Relaxed crystal structures

ErBi2O4Br (P4/mmm), relaxed in PBE:
{"group": "P4/mmm", "cell": {"a": 3.896, "c": 9.351}, "sites": [["Er", "1a", 0, 0, 0], ["Bi", "2h", 0.5, 0.5, 0.2661], ["O", "4i", 0, 0.5, 0.1457], ["Br", "1b", 0, 0, 0.5]]}

Dy3O4Br (Cmcm), relaxed in PBE:
{"group": "Cmcm", "cell": {"a": 4.085, "b": 11.788, "c": 11.694}, "sites": [["Dy", "4c", 0, 0.3812, 0.25], ["Dy", "8f", 0, 0.6858, 0.1034], ["O", "8f", 0, 0.2701, 0.09], ["O", "4c", 0, 0.8081, 0.25], ["O", "4c", 0, 0.5662, 0.25], ["Br", "4a", 0, 0, 0]]}

Lu2HfO4Br2 (I4/mmm), relaxed in PBE:
{"group": "I4/mmm", "cell": {"a": 3.696, "c": 24.469}, "sites": [["Lu", "4e", 0, 0, 0.4015], ["Hf", "2a", 0, 0, 0], ["O", "8g", 0, 0.5, 0.0513], ["Br", "4e", 0, 0, 0.1676]]}

Lu3O3BrCl2 (Pmmn), relaxed in PBE:
{"group": "Pmmn", "origin": 2, "cell": {"a": 11.228, "b": 3.745, "c": 9.009}, "sites": [["Lu", "2a", 0.25, 0.25, 0.123], ["Lu", "4f", 0.582, 0.25, 0.1265], ["O", "2b", 0.75, 0.25, 0.0039], ["O", "4f", 0.4166, 0.25, -0.002], ["Br", "2a", 0.25, 0.25, 0.6845], ["Cl", "4f", 0.5864, 0.25, 0.7092]]}

Lu3O4Br (Cmcm), relaxed in PBE:
{"group": "Cmcm", "cell": {"a": 4.027, "b": 11.529, "c": 11.452}, "sites": [["Lu", "4c", 0, 0.3824, 0.25], ["Lu", "8f", 0, 0.6878, 0.1038], ["O", "8f", 0, 0.2708, 0.09], ["O", "4c", 0, 0.8119, 0.25], ["O", "4c", 0, 0.5674, 0.25], ["Br", "4a", 0, 0, 0]]}

Tm3O4Br (Cmcm), relaxed in PBE:
{"group": "Cmcm", "cell": {"a": 4.028, "b": 11.566, "c": 11.475}, "sites": [["Tm", "4c", 0, 0.382, 0.25], ["Tm", "8f", 0, 0.6875, 0.1037], ["O", "8f", 0, 0.2706, 0.09], ["O", "4c", 0, 0.8106, 0.25], ["O", "4c", 0, 0.5673, 0.25], ["Br", "4a", 0, 0, 0]]}

Tm2AlO4Br (Cmcm), relaxed in PBE:
{"group": "Cmcm", "cell": {"a": 3.944, "b": 10.42, "c": 11.233}, "sites": [["Al", "4c", 0, 0.363, 0.25], ["Tm", "8f", 0, 0.6768, 0.1036], ["O", "8f", 0, 0.2758, 0.1017], ["O", "4c", 0, 0.8152, 0.25], ["O", "4c", 0, 0.5361, 0.25], ["Br", "4a", 0, 0, 0]]}
